Relaxed point defects in Ti3Fe2Si3 (P63/mcm)

Each is one defect in a periodic cell, named by the atoms that it adds and removes. Nearby atoms may have rearranged, and its site needn't be the most stable one. Unless it was free, the lattice is the bulk crystal's, which may come from another functional.

One Ti vacancy (Fe24Si36Ti35, net moment 0.1 μB), relaxed in r2SCAN:
95
Lattice="0 0 -9.6748 0 -12.417 0 -10.7534 6.2085 0" pbc="T T T"
Fe -10.742 -2.077 -9.671
Fe -10.742 2.077 -9.671
Ti -0.844 -10.972 -8.465
Si -2.132 -8.729 -8.465
Ti -4.455 -7.667 -8.465
Si -6.595 -6.208 -8.465
Ti -1.858 -6.209 -8.465
Ti -4.455 -4.75 -8.465
Si -9.252 -3.894 -8.465
Si -2.132 -3.689 -8.465
Si -5.724 -2.518 -8.465
Ti -8.063 -1.55 -8.465
Ti -0.846 -1.446 -8.465
Si -10.053 0 -8.465
Ti -5.499 0 -8.465
Si -2.919 0 -8.465
Ti -8.063 1.551 -8.465
Si -5.723 2.517 -8.465
Si -9.254 3.894 -8.465
Fe -10.742 -2.077 -7.26
Fe -3.589 -2.071 -7.255
Fe -10.742 2.077 -7.26
Fe -3.588 2.071 -7.255
Fe -7.149 -8.283 -7.248
Fe -7.149 -4.136 -7.248
Si -1.452 -9.903 -6.056
Ti -2.726 -7.685 -6.05
Si -7.851 -6.209 -6.125
Ti -5.316 -6.209 -6.061
Ti -9.915 -4.744 -6.057
Ti -2.726 -4.732 -6.05
Si -1.452 -2.514 -6.056
Ti -8.854 0 -6.061
Si -4.274 0 -6.052
Ti -9.915 4.745 -6.058
Si -5.033 -8.718 -6.048
Si -0.671 -6.209 -6.047
Si -5.033 -3.699 -6.048
Si -8.616 -2.526 -6.041
Ti -6.315 -1.485 -6.047
Ti -1.722 0 -6.05
Ti -6.316 1.485 -6.047
Si -8.617 2.526 -6.041
Fe -7.169 -8.273 -4.835
Fe -7.169 -4.144 -4.835
Fe -10.747 -2.073 -4.839
Fe -3.584 -2.07 -4.838
Fe -10.747 2.073 -4.839
Fe -3.584 2.07 -4.838
Ti -0.854 -10.94 -3.628
Si -2.13 -8.721 -3.628
Ti -4.435 -7.685 -3.628
Ti -9.029 -6.208 -3.628
Si -6.488 -6.208 -3.628
Ti -1.865 -6.209 -3.628
Ti -4.435 -4.732 -3.628
Si -9.303 -3.701 -3.628
Si -2.13 -3.696 -3.628
Si -5.715 -2.517 -3.628
Ti -8.018 -1.485 -3.628
Ti -0.853 -1.477 -3.628
Si -10.062 0 -3.628
Ti -5.458 0 -3.628
Si -2.903 0 -3.628
Ti -8.018 1.486 -3.628
Si -5.715 2.517 -3.628
Si -9.303 3.701 -3.628
Fe -7.169 -8.273 -2.421
Fe -7.169 -4.144 -2.421
Fe -10.747 -2.073 -2.417
Fe -3.584 -2.07 -2.418
Fe -10.747 2.073 -2.417
Fe -3.584 2.07 -2.418
Si -1.452 -9.903 -1.2
Si -5.033 -8.718 -1.208
Ti -2.726 -7.685 -1.206
Ti -5.316 -6.209 -1.195
Si -0.671 -6.209 -1.209
Ti -9.915 -4.744 -1.199
Ti -2.726 -4.732 -1.206
Si -5.033 -3.699 -1.208
Si -8.616 -2.526 -1.215
Si -1.452 -2.514 -1.201
Ti -6.315 -1.485 -1.21
Ti -8.854 0 -1.195
Si -4.274 0 -1.204
Ti -1.722 0 -1.206
Ti -6.316 1.485 -1.21
Si -8.617 2.526 -1.215
Ti -9.915 4.745 -1.198
Si -7.851 -6.209 -1.131
Fe -7.149 -8.283 -0.008
Fe -7.149 -4.136 -0.008
Fe -3.589 -2.071 -0.001
Fe -3.588 2.071 -0.001

One Fe vacancy (Fe23Si36Ti36, net moment 2.1 μB), relaxed in r2SCAN:
95
Lattice="0 0 -9.6748 0 -12.417 0 -10.7534 6.2085 0" pbc="T T T"
Fe -7.169 4.139 -9.67
Ti -0.86 -10.955 -8.45
Si -2.093 -8.716 -8.479
Ti -4.433 -7.705 -8.458
Ti -9.033 -6.196 -8.458
Si -6.478 -6.213 -8.464
Ti -1.888 -6.194 -8.45
Ti -4.434 -4.731 -8.469
Si -9.328 -3.664 -8.479
Si -2.132 -3.69 -8.466
Si -5.714 -2.517 -8.466
Ti -8.005 -1.476 -8.45
Ti -0.854 -1.475 -8.469
Si -10.086 -0.038 -8.479
Ti -5.465 -0.003 -8.469
Si -2.908 -0.001 -8.466
Ti -8.04 1.483 -8.458
Si -5.726 2.508 -8.464
Si -9.302 3.705 -8.464
Fe -3.587 -10.342 -7.257
Fe 0 -8.278 -7.314
Fe -7.172 -4.143 -7.257
Fe -3.584 -2.07 -7.258
Fe -10.748 2.069 -7.257
Fe -7.169 4.139 -7.25
Si -1.442 -9.893 -6.053
Si -0.678 -6.222 -6.053
Si -5.035 -3.698 -6.05
Si -8.634 -2.511 -6.053
Si -1.449 -2.511 -6.05
Si -4.269 0.001 -6.05
Si -5.037 -8.724 -6.04
Ti -2.733 -7.691 -6.045
Si -7.849 -6.209 -6.04
Ti -5.29 -6.211 -6.048
Ti -9.895 -4.729 -6.045
Ti -2.725 -4.729 -6.047
Ti -6.318 -1.484 -6.047
Ti -8.879 0.004 -6.045
Ti -1.71 0.004 -6.047
Ti -6.319 1.478 -6.048
Si -8.621 2.516 -6.04
Ti -9.898 4.733 -6.048
Fe 0 -8.278 -4.837
Fe -7.169 -4.139 -4.837
Fe 0 -4.139 -4.837
Fe -3.584 -2.07 -4.842
Fe -3.585 2.069 -4.837
Fe -7.169 4.139 -4.833
Ti -0.858 -10.938 -3.63
Si -2.12 -8.719 -3.621
Ti -4.436 -7.692 -3.627
Ti -9.043 -6.204 -3.627
Si -6.484 -6.208 -3.625
Ti -1.874 -6.205 -3.63
Ti -4.435 -4.73 -3.627
Si -9.311 -3.685 -3.621
Si -2.133 -3.693 -3.635
Si -5.716 -2.515 -3.635
Ti -8.021 -1.483 -3.63
Ti -0.855 -1.475 -3.627
Si -10.076 -0.013 -3.621
Ti -5.464 -0.003 -3.627
Si -2.905 -0.001 -3.635
Ti -8.028 1.479 -3.627
Si -5.719 2.511 -3.625
Si -9.304 3.697 -3.625
Fe 0 -8.278 -2.361
Fe -7.167 -4.134 -2.417
Fe -0.005 -4.14 -2.417
Fe -3.584 -2.07 -2.425
Fe -3.581 2.065 -2.417
Fe -7.169 4.139 -2.416
Si -1.426 -9.872 -1.196
Si -5.04 -8.726 -1.209
Ti -2.748 -7.685 -1.225
Si -7.846 -6.21 -1.209
Ti -5.289 -6.211 -1.206
Si -0.668 -6.246 -1.196
Ti -9.893 -4.746 -1.225
Ti -2.713 -4.725 -1.217
Si -5.027 -3.7 -1.211
Si -8.66 -2.507 -1.196
Si -1.451 -2.503 -1.211
Ti -6.32 -1.496 -1.217
Ti -8.865 0.014 -1.225
Si -4.275 -0.005 -1.211
Ti -1.72 0.013 -1.217
Ti -6.319 1.477 -1.206
Si -8.622 2.519 -1.209
Ti -9.899 4.734 -1.206
Fe -7.168 -4.14 0
Fe 0 -4.138 0
Fe -3.584 -2.07 -0.005
Fe -3.586 2.069 0

One Si vacancy (Fe24Si35Ti36), relaxed in r2SCAN:
95
Lattice="0 0 -9.6748 0 -12.417 0 -10.7534 6.2085 0" pbc="T T T"
Fe -0.01 -8.291 -9.671
Fe -0.01 -4.126 -9.671
Ti -0.818 -10.973 -8.465
Si -2.169 -8.732 -8.465
Ti -4.541 -7.659 -8.465
Ti -8.298 -6.209 -8.465
Ti -1.912 -6.209 -8.465
Ti -4.541 -4.758 -8.465
Si -9.266 -3.774 -8.465
Si -2.169 -3.685 -8.465
Si -5.721 -2.49 -8.465
Ti -8.047 -1.498 -8.465
Ti -0.818 -1.444 -8.465
Si -10.09 0 -8.465
Ti -5.459 0 -8.465
Si -2.89 0 -8.465
Ti -8.047 1.498 -8.465
Si -5.721 2.49 -8.465
Si -9.266 3.774 -8.465
Fe -0.01 -8.291 -7.26
Fe -0.01 -4.126 -7.26
Fe -3.587 -2.061 -7.254
Fe -3.587 2.061 -7.254
Fe -7.151 -4.061 -7.241
Fe -7.151 4.061 -7.241
Si -1.446 -9.912 -6.057
Ti -5.307 -6.209 -6.076
Si -0.701 -6.209 -6.051
Ti -9.888 -4.76 -6.078
Si -1.446 -2.505 -6.057
Ti -9.888 4.76 -6.078
Si -5.043 -8.726 -6.045
Ti -2.744 -7.695 -6.05
Si -7.808 -6.209 -5.978
Ti -2.744 -4.722 -6.05
Si -5.043 -3.691 -6.045
Si -8.636 -2.512 -6.037
Ti -6.327 -1.477 -6.049
Ti -8.896 0 -6.046
Si -4.277 0 -6.045
Ti -1.718 0 -6.036
Ti -6.327 1.477 -6.049
Si -8.636 2.512 -6.037
Fe -0.016 -8.278 -4.839
Fe -7.172 -4.119 -4.831
Fe -0.016 -4.139 -4.839
Fe -3.591 -2.069 -4.838
Fe -3.591 2.069 -4.838
Fe -7.172 4.119 -4.831
Ti -0.868 -10.93 -3.628
Si -2.147 -8.718 -3.628
Ti -4.455 -7.692 -3.628
Ti -9.086 -6.209 -3.628
Si -6.513 -6.209 -3.628
Ti -1.892 -6.209 -3.628
Ti -4.455 -4.725 -3.628
Si -9.314 -3.692 -3.628
Si -2.147 -3.699 -3.628
Si -5.725 -2.509 -3.628
Ti -8.036 -1.473 -3.628
Ti -0.868 -1.487 -3.628
Si -10.087 0 -3.628
Ti -5.467 0 -3.628
Si -2.908 0 -3.628
Ti -8.036 1.473 -3.628
Si -5.725 2.509 -3.628
Si -9.314 3.692 -3.628
Fe -0.016 -8.278 -2.417
Fe -7.172 -4.119 -2.425
Fe -0.016 -4.139 -2.417
Fe -3.591 -2.069 -2.419
Fe -3.591 2.069 -2.419
Fe -7.172 4.119 -2.425
Si -7.808 -6.209 -1.278
Si -1.446 -9.912 -1.199
Si -5.043 -8.726 -1.211
Ti -2.744 -7.695 -1.207
Ti -5.307 -6.209 -1.18
Si -0.701 -6.209 -1.205
Ti -9.888 -4.76 -1.178
Ti -2.744 -4.722 -1.207
Si -5.043 -3.691 -1.211
Si -8.636 -2.512 -1.219
Si -1.446 -2.505 -1.199
Ti -6.327 -1.477 -1.207
Ti -8.896 0 -1.21
Si -4.277 0 -1.211
Ti -1.718 0 -1.22
Ti -6.327 1.477 -1.207
Si -8.636 2.512 -1.219
Ti -9.888 4.76 -1.178
Fe -7.151 -4.061 -0.015
Fe -3.587 -2.061 -0.002
Fe -3.587 2.061 -0.002
Fe -7.151 4.061 -0.015
